Relaxed point defects in TaN3Zr3B (Cmcm)

Each is one defect in a periodic cell, named by the atoms that it adds and removes. Nearby atoms may have rearranged, and its site needn't be the most stable one. Unless it was free, the lattice is the bulk crystal's, which may come from another functional.

Cu in place of one Zr atom (B18CuN54Ta18Zr53), relaxed in r2SCAN:
144
Lattice="0 0 9.6557 -9.7395 0 0 24.3488 -18.1959 0" pbc="T T T"
Ta 14.61 -16.945 0.805
Ta 17.857 -16.939 0.805
Ta 21.102 -16.939 0.805
N 11.361 -14.758 0.805
N 14.608 -14.79 0.805
N 17.856 -14.758 0.805
Zr 14.606 -12.616 0.805
Zr 8.108 -12.541 0.805
Zr 11.371 -12.544 0.805
N 4.861 -10.376 0.805
N 8.108 -10.287 0.806
N 11.367 -10.286 0.805
Zr 1.673 -8 0.806
Zr 8.096 -8.003 0.805
Cu 5.202 -7.623 0.803
N -1.625 -5.638 0.805
N 1.631 -5.643 0.805
N 4.865 -5.572 0.806
Zr -4.87 -3.26 0.805
Zr -1.621 -3.284 0.805
Zr 1.632 -3.287 0.805
B -8.114 -0.55 0.805
B -4.869 -0.546 0.805
B -1.624 -0.55 0.805
B 16.233 -17.652 2.416
B 22.726 -17.653 2.416
B 19.479 -17.65 2.415
Zr 12.983 -14.922 2.42
Zr 16.235 -14.921 2.42
Zr 19.478 -14.915 2.414
N 9.738 -12.553 2.412
N 12.988 -12.556 2.412
N 16.227 -12.555 2.412
Zr 6.463 -10.179 2.388
Zr 9.737 -10.189 2.405
Zr 13.009 -10.171 2.388
N 6.52 -7.918 2.447
N 9.739 -7.899 2.403
Zr 0.004 -5.651 2.409
Zr 3.263 -5.684 2.4
Zr 6.486 -5.652 2.411
N 3.251 -3.45 2.413
N -3.247 -3.442 2.414
N 0.003 -3.442 2.412
Ta -6.492 -1.258 2.416
Ta -3.246 -1.258 2.416
Ta 0.001 -1.264 2.416
N 3.204 -7.922 2.45
Ta 14.61 -16.941 4.024
Ta 17.855 -16.935 4.025
Ta 21.103 -16.936 4.025
N 11.361 -14.757 4.023
N 14.608 -14.758 4.024
N 17.856 -14.757 4.023
Zr 8.119 -12.548 4.029
Zr 11.357 -12.548 4.028
Zr 14.606 -12.543 4.016
N 4.867 -10.286 4.018
N 8.095 -10.296 4.007
N 11.377 -10.297 4.01
Zr 4.858 -8.001 3.977
N -1.626 -5.646 4.019
N 1.628 -5.648 4.021
N 4.87 -5.641 4.017
Zr -4.871 -3.284 4.021
Zr -1.621 -3.282 4.024
Zr 1.627 -3.285 4.021
B -8.115 -0.548 4.025
B -4.869 -0.544 4.025
B -1.623 -0.548 4.025
Zr 1.579 -8.003 4.064
Zr 8.151 -8.002 4.062
B 16.233 -17.653 5.633
B 19.479 -17.653 5.633
B 22.726 -17.654 5.633
Zr 12.989 -14.912 5.633
Zr 16.228 -14.912 5.633
Zr 19.478 -14.916 5.633
N 9.738 -12.558 5.633
N 12.986 -12.553 5.633
N 16.228 -12.552 5.633
Zr 6.481 -10.188 5.634
Zr 9.734 -10.197 5.633
Zr 12.994 -10.189 5.633
N 3.256 -7.901 5.634
N 6.474 -7.901 5.633
N 9.729 -7.87 5.633
Zr 3.253 -5.653 5.633
Zr 6.485 -5.652 5.633
Zr -0.002 -5.629 5.633
N -3.249 -3.442 5.633
N 0.003 -3.436 5.633
N 3.25 -3.443 5.633
Ta -6.491 -1.263 5.633
Ta -3.247 -1.263 5.633
Ta 0.001 -1.264 5.633
Ta 14.61 -16.941 7.242
Ta 17.855 -16.936 7.242
Ta 21.103 -16.936 7.242
N 11.361 -14.757 7.243
N 14.608 -14.758 7.242
N 17.856 -14.757 7.243
Zr 8.119 -12.548 7.238
Zr 11.357 -12.548 7.239
N 4.866 -10.286 7.248
Zr 1.579 -8.003 7.202
Zr 8.15 -8.002 7.204
N -1.626 -5.646 7.247
N 1.628 -5.648 7.245
N 4.87 -5.641 7.249
Zr -4.871 -3.284 7.246
Zr -1.622 -3.282 7.243
Zr 1.627 -3.285 7.245
B -8.115 -0.548 7.241
B -4.869 -0.544 7.241
B -1.623 -0.548 7.241
Zr 14.606 -12.543 7.25
N 8.095 -10.297 7.259
N 11.377 -10.297 7.256
Zr 4.859 -8.001 7.289
Zr 12.982 -14.922 8.846
Zr 16.235 -14.921 8.847
N 3.204 -7.922 8.816
N 6.52 -7.919 8.819
B 16.233 -17.652 8.851
B 22.726 -17.653 8.851
B 19.479 -17.65 8.851
Zr 19.478 -14.914 8.852
N 9.739 -12.553 8.854
N 12.988 -12.556 8.854
N 16.227 -12.555 8.855
Zr 6.463 -10.179 8.878
Zr 9.736 -10.189 8.861
Zr 13.01 -10.171 8.878
N 9.74 -7.899 8.863
Zr 0.004 -5.651 8.858
Zr 3.263 -5.684 8.867
Zr 6.487 -5.652 8.855
N 3.251 -3.45 8.853
N -3.247 -3.442 8.852
N 0.003 -3.442 8.854
Ta -6.492 -1.258 8.85
Ta -3.246 -1.258 8.85
Ta 0.001 -1.264 8.85

Cu in place of one Ta atom (B18CuN54Ta17Zr54), relaxed in r2SCAN:
144
Lattice="0 0 9.6557 -9.7395 0 0 24.3488 -18.1959 0" pbc="T T T"
Cu 14.609 -17.134 0.805
Ta 17.909 -16.93 0.805
Ta 21.05 -16.93 0.805
N 11.363 -14.778 0.805
N 17.856 -14.778 0.805
N 14.609 -14.665 0.805
Zr 8.109 -12.579 0.805
Zr 11.37 -12.579 0.805
Zr 14.609 -12.49 0.805
N 4.87 -10.26 0.805
N 8.116 -10.297 0.805
N 11.363 -10.297 0.805
Zr 1.616 -7.989 0.805
Zr 4.87 -7.993 0.805
Zr 8.123 -7.989 0.805
N -1.625 -5.635 0.805
N 1.625 -5.635 0.805
N 4.87 -5.635 0.805
Zr -4.87 -3.285 0.805
Zr -1.631 -3.281 0.805
Zr 1.631 -3.281 0.805
B -8.113 -0.541 0.805
B -4.87 -0.544 0.805
B -1.626 -0.541 0.805
B 16.241 -17.663 2.431
B 19.479 -17.657 2.415
B 22.717 -17.663 2.431
Zr 13.023 -14.931 2.378
Zr 16.196 -14.931 2.378
Zr 19.479 -14.909 2.415
N 9.74 -12.551 2.414
N 12.988 -12.554 2.415
N 16.23 -12.554 2.415
Zr 6.498 -10.191 2.418
Zr 9.74 -10.197 2.41
Zr 12.981 -10.191 2.418
N 3.246 -7.894 2.413
N 6.493 -7.894 2.413
N 9.74 -7.893 2.415
Zr 0 -5.633 2.413
Zr 3.245 -5.638 2.415
Zr 6.494 -5.638 2.415
N -3.247 -3.43 2.413
N 0 -3.418 2.417
N 3.247 -3.43 2.413
Ta -6.492 -1.254 2.403
Ta -3.247 -1.254 2.403
Ta 0 -1.24 2.393
Ta 14.609 -16.947 4.01
Ta 17.861 -16.938 4.021
Ta 21.097 -16.938 4.021
N 11.372 -14.765 4.018
N 14.609 -14.783 4.021
N 17.846 -14.765 4.018
Zr 8.117 -12.566 4.023
Zr 11.362 -12.566 4.023
Zr 14.609 -12.577 4.012
N 4.87 -10.3 4.024
N 8.118 -10.303 4.024
N 11.361 -10.303 4.024
Zr 1.623 -7.998 4.023
Zr 4.87 -7.991 4.029
Zr 8.116 -7.998 4.023
N -1.622 -5.632 4.023
N 1.622 -5.632 4.023
N 4.87 -5.637 4.022
Zr -4.87 -3.288 4.026
Zr -1.624 -3.27 4.021
Zr 1.624 -3.27 4.021
B -8.108 -0.543 4.024
B -4.87 -0.537 4.023
B -1.632 -0.543 4.024
B 16.236 -17.653 5.633
B 22.722 -17.653 5.633
B 19.479 -17.646 5.633
Zr 12.992 -14.918 5.633
Zr 16.227 -14.918 5.633
Zr 19.479 -14.921 5.633
N 9.74 -12.56 5.633
N 12.99 -12.558 5.633
N 16.229 -12.558 5.633
Zr 6.489 -10.197 5.633
Zr 9.74 -10.193 5.633
Zr 12.99 -10.197 5.633
N 3.244 -7.899 5.633
N 6.495 -7.899 5.633
N 9.74 -7.893 5.633
Zr 0 -5.635 5.633
Zr 3.245 -5.639 5.633
Zr 6.494 -5.639 5.633
N -3.243 -3.433 5.633
N 0 -3.424 5.633
N 3.243 -3.433 5.633
Ta -6.49 -1.26 5.633
Ta -3.25 -1.26 5.633
Ta 0 -1.248 5.633
Ta 17.861 -16.938 7.244
Ta 21.097 -16.938 7.244
N 11.372 -14.765 7.247
N 14.609 -14.783 7.244
N 17.846 -14.765 7.247
Zr 8.117 -12.566 7.242
Zr 11.362 -12.566 7.242
N 4.87 -10.3 7.241
N 8.118 -10.303 7.241
N 11.361 -10.303 7.241
Zr 1.623 -7.998 7.242
Zr 4.87 -7.991 7.236
Zr 8.116 -7.998 7.242
N -1.622 -5.632 7.242
N 1.622 -5.632 7.242
N 4.87 -5.637 7.243
Zr -4.87 -3.288 7.239
Zr -1.624 -3.27 7.245
Zr 1.624 -3.27 7.245
B -8.108 -0.543 7.241
B -4.87 -0.537 7.242
B -1.632 -0.543 7.241
Ta 14.609 -16.947 7.255
Zr 14.609 -12.577 7.253
B 16.241 -17.663 8.834
B 22.717 -17.663 8.834
Zr 6.498 -10.191 8.847
Zr 12.981 -10.191 8.847
N 9.74 -7.893 8.85
Zr 3.245 -5.638 8.85
Zr 6.494 -5.638 8.85
N 0 -3.418 8.848
B 19.479 -17.657 8.85
Zr 13.023 -14.931 8.887
Zr 16.196 -14.931 8.887
Zr 19.479 -14.909 8.85
N 9.74 -12.551 8.851
N 12.988 -12.554 8.85
N 16.23 -12.554 8.85
Zr 9.74 -10.197 8.855
N 3.246 -7.894 8.852
N 6.493 -7.894 8.852
Zr 0 -5.633 8.852
N -3.247 -3.43 8.852
N 3.247 -3.43 8.852
Ta -6.492 -1.254 8.862
Ta -3.247 -1.254 8.862
Ta 0 -1.24 8.872

Cu in place of one B atom (B17CuN54Ta18Zr54), relaxed in r2SCAN:
144
Lattice="0 0 9.6557 -9.7395 0 0 24.3488 -18.1959 0" pbc="T T T"
Ta 14.609 -16.931 0.805
Ta 17.815 -16.912 0.805
Ta 21.143 -16.912 0.805
N 11.361 -14.758 0.805
N 17.858 -14.758 0.805
N 14.609 -14.748 0.805
Zr 8.115 -12.553 0.805
Zr 11.364 -12.553 0.805
Zr 14.609 -12.552 0.805
N 4.87 -10.297 0.805
N 8.116 -10.298 0.805
N 11.363 -10.298 0.805
Zr 1.621 -8.005 0.805
Zr 4.87 -7.995 0.805
Zr 8.118 -8.005 0.805
N -1.623 -5.65 0.805
N 1.623 -5.65 0.805
N 4.87 -5.667 0.805
Zr -4.87 -3.367 0.805
Zr -1.624 -3.288 0.805
Zr 1.624 -3.288 0.805
Cu -4.87 -0.643 0.805
B -8.121 -0.548 0.805
B -1.618 -0.548 0.805
B 16.217 -17.643 2.422
B 22.741 -17.643 2.422
Zr 12.991 -14.904 2.415
Zr 16.227 -14.904 2.415
Zr 19.479 -14.911 2.419
N 9.74 -12.551 2.413
N 12.985 -12.552 2.414
N 16.234 -12.552 2.414
Zr 6.494 -10.198 2.414
Zr 9.74 -10.198 2.412
Zr 12.986 -10.198 2.414
N 3.245 -7.903 2.416
N 6.495 -7.903 2.416
N 9.74 -7.899 2.415
Zr 0 -5.641 2.411
Zr 3.243 -5.647 2.414
Zr 6.496 -5.647 2.414
N -3.242 -3.437 2.417
N 0 -3.444 2.414
N 3.242 -3.437 2.417
Ta 0 -1.262 2.419
B 19.479 -17.596 2.487
Ta -6.566 -1.276 2.483
Ta -3.174 -1.276 2.483
Ta 14.609 -16.919 4.032
Ta 17.85 -16.927 4.032
Ta 21.108 -16.927 4.032
N 11.366 -14.757 4.022
N 17.853 -14.757 4.022
N 14.609 -14.749 4.023
Zr 8.119 -12.552 4.023
Zr 11.36 -12.552 4.023
Zr 14.609 -12.548 4.022
N 4.87 -10.295 4.023
N 8.116 -10.299 4.023
N 11.363 -10.299 4.023
Zr 1.623 -8.003 4.024
Zr 4.87 -8.004 4.025
Zr 8.117 -8.003 4.024
N -1.623 -5.647 4.024
N 1.623 -5.647 4.024
N 4.87 -5.648 4.025
Zr -4.87 -3.284 4.021
Zr -1.616 -3.292 4.029
Zr 1.616 -3.292 4.029
B -8.14 -0.529 4.04
B -4.87 -0.542 4.041
B -1.6 -0.529 4.04
B 16.223 -17.652 5.633
B 19.479 -17.653 5.633
B 22.735 -17.652 5.633
Zr 12.99 -14.901 5.633
Zr 16.228 -14.901 5.633
Zr 19.479 -14.912 5.633
N 9.74 -12.553 5.633
N 12.985 -12.552 5.633
N 16.233 -12.552 5.633
Zr 6.493 -10.197 5.633
Zr 9.74 -10.194 5.633
Zr 12.986 -10.197 5.633
N 3.246 -7.896 5.633
N 6.494 -7.896 5.633
N 9.74 -7.898 5.633
Zr 0 -5.646 5.633
Zr 3.249 -5.64 5.633
Zr 6.49 -5.64 5.633
N -3.245 -3.439 5.633
N 0 -3.438 5.633
N 3.245 -3.439 5.633
Ta -6.501 -1.265 5.633
Ta -3.238 -1.265 5.633
Ta 0 -1.261 5.633
Ta 14.609 -16.919 7.233
Ta 17.85 -16.927 7.233
Ta 21.108 -16.927 7.233
N 11.366 -14.757 7.243
N 17.853 -14.757 7.243
N 14.609 -14.749 7.242
Zr 8.119 -12.552 7.242
Zr 11.36 -12.552 7.242
Zr 14.609 -12.548 7.243
N 4.87 -10.295 7.242
N 8.116 -10.299 7.242
N 11.363 -10.299 7.242
Zr 1.623 -8.003 7.241
Zr 4.87 -8.004 7.24
Zr 8.117 -8.003 7.241
N -1.623 -5.647 7.241
N 1.623 -5.647 7.241
N 4.87 -5.648 7.24
Zr -4.87 -3.284 7.244
Zr -1.616 -3.292 7.236
Zr 1.616 -3.292 7.236
B -8.14 -0.529 7.225
B -4.87 -0.542 7.224
B -1.6 -0.529 7.225
B 16.217 -17.643 8.843
B 19.479 -17.596 8.778
B 22.741 -17.643 8.843
Zr 19.479 -14.911 8.846
N 3.245 -7.903 8.849
N 6.495 -7.903 8.849
N -3.242 -3.437 8.848
N 3.242 -3.437 8.848
Ta -6.566 -1.276 8.782
Ta -3.174 -1.276 8.782
Ta 0 -1.262 8.846
Zr 12.991 -14.904 8.85
Zr 16.227 -14.904 8.85
N 9.74 -12.551 8.852
N 12.985 -12.552 8.851
N 16.234 -12.552 8.851
Zr 6.494 -10.198 8.851
Zr 9.74 -10.198 8.853
Zr 12.986 -10.198 8.851
N 9.74 -7.899 8.85
Zr 0 -5.641 8.854
Zr 3.243 -5.647 8.851
Zr 6.496 -5.647 8.851
N 0 -3.444 8.851

Cu in place of one N atom (B18CuN53Ta18Zr54), relaxed in r2SCAN:
144
Lattice="0 0 9.6557 -9.7395 0 0 24.3488 -18.1959 0" pbc="T T T"
Ta 14.609 -16.964 0.805
Ta 17.857 -16.944 0.805
Ta 21.101 -16.944 0.805
N 11.361 -14.764 0.805
N 14.609 -14.833 0.805
N 17.858 -14.764 0.805
Zr 14.609 -12.677 0.805
Zr 8.091 -12.548 0.805
Zr 11.388 -12.548 0.805
Cu 4.87 -10.263 0.805
N 8.162 -10.291 0.805
N 11.317 -10.291 0.805
Zr 1.653 -7.994 0.805
Zr 8.087 -7.994 0.805
Zr 4.87 -7.826 0.805
N -1.624 -5.629 0.805
N 1.624 -5.629 0.805
N 4.87 -5.589 0.805
Zr -4.87 -3.275 0.805
Zr -1.624 -3.272 0.805
Zr 1.624 -3.272 0.805
B -8.113 -0.56 0.805
B -1.626 -0.56 0.805
B -4.87 -0.548 0.805
B 16.232 -17.655 2.414
B 22.726 -17.655 2.414
B 19.479 -17.65 2.415
Zr 12.978 -14.932 2.422
Zr 16.24 -14.932 2.422
Zr 19.479 -14.924 2.411
N 9.74 -12.557 2.407
N 12.966 -12.6 2.435
N 16.252 -12.6 2.435
Zr 9.74 -10.195 2.422
N 3.232 -7.871 2.429
N 6.508 -7.871 2.429
N 9.74 -7.892 2.394
Zr 0 -5.636 2.409
Zr 3.233 -5.624 2.427
Zr 6.506 -5.624 2.427
N -3.244 -3.422 2.416
N 0 -3.432 2.415
N 3.244 -3.422 2.416
Ta -6.492 -1.256 2.415
Ta -3.247 -1.256 2.415
Ta 0 -1.264 2.416
Zr 6.581 -10.187 2.503
Zr 12.898 -10.187 2.503
Ta 14.609 -16.946 4.025
Ta 17.856 -16.944 4.024
Ta 21.102 -16.944 4.024
N 11.36 -14.773 4.026
N 14.609 -14.765 4.026
N 17.859 -14.773 4.026
Zr 8.121 -12.572 4.029
Zr 11.358 -12.572 4.029
Zr 14.609 -12.547 3.998
Zr 1.617 -7.982 4.029
Zr 4.87 -7.996 3.991
Zr 8.123 -7.982 4.029
N -1.619 -5.632 4.027
N 1.619 -5.632 4.027
N 4.87 -5.629 4.023
Zr -4.87 -3.273 4.025
Zr -1.625 -3.277 4.024
Zr 1.625 -3.277 4.024
B -8.117 -0.552 4.023
B -4.87 -0.551 4.025
B -1.623 -0.552 4.023
N 4.87 -10.29 4.068
N 8.152 -10.311 4.056
N 11.327 -10.311 4.056
B 16.233 -17.652 5.633
B 19.479 -17.653 5.633
B 22.725 -17.652 5.633
Zr 12.989 -14.925 5.633
Zr 16.229 -14.925 5.633
Zr 19.479 -14.932 5.633
N 9.74 -12.574 5.633
N 12.993 -12.559 5.633
N 16.225 -12.559 5.633
Zr 6.499 -10.194 5.633
Zr 9.74 -10.186 5.633
Zr 12.98 -10.194 5.633
N 3.267 -7.892 5.633
N 6.472 -7.892 5.633
N 9.74 -7.889 5.633
Zr 0 -5.636 5.633
Zr 3.251 -5.637 5.633
Zr 6.488 -5.637 5.633
N -3.246 -3.432 5.633
N 0 -3.432 5.633
N 3.246 -3.432 5.633
Ta -6.493 -1.26 5.633
Ta -3.246 -1.26 5.633
Ta 0 -1.263 5.633
Ta 14.609 -16.946 7.24
Ta 17.856 -16.944 7.241
Ta 21.102 -16.944 7.241
N 11.36 -14.773 7.239
N 14.609 -14.765 7.239
N 17.859 -14.773 7.239
Zr 8.121 -12.572 7.236
Zr 11.358 -12.572 7.236
N 4.87 -10.29 7.197
N 8.152 -10.311 7.209
N 11.327 -10.311 7.209
Zr 1.617 -7.982 7.236
Zr 8.123 -7.982 7.236
N -1.619 -5.632 7.238
N 1.619 -5.632 7.238
N 4.87 -5.629 7.242
Zr -4.87 -3.273 7.24
Zr -1.625 -3.277 7.241
Zr 1.625 -3.277 7.241
B -8.117 -0.552 7.242
B -4.87 -0.551 7.24
B -1.623 -0.552 7.242
Zr 14.609 -12.547 7.267
Zr 4.87 -7.996 7.274
Zr 12.978 -14.932 8.843
Zr 16.24 -14.932 8.843
N 12.966 -12.6 8.83
N 16.252 -12.6 8.83
Zr 6.581 -10.187 8.762
Zr 9.74 -10.195 8.843
Zr 12.898 -10.187 8.762
N 3.232 -7.871 8.836
N 6.508 -7.871 8.836
Zr 3.233 -5.624 8.838
Zr 6.506 -5.624 8.838
N -3.244 -3.422 8.849
N 3.244 -3.422 8.849
Ta 0 -1.264 8.849
B 16.232 -17.655 8.851
B 22.726 -17.655 8.851
B 19.479 -17.65 8.85
Zr 19.479 -14.924 8.854
N 9.74 -12.557 8.859
N 9.74 -7.892 8.871
Zr 0 -5.636 8.856
N 0 -3.432 8.85
Ta -6.492 -1.256 8.85
Ta -3.247 -1.256 8.85
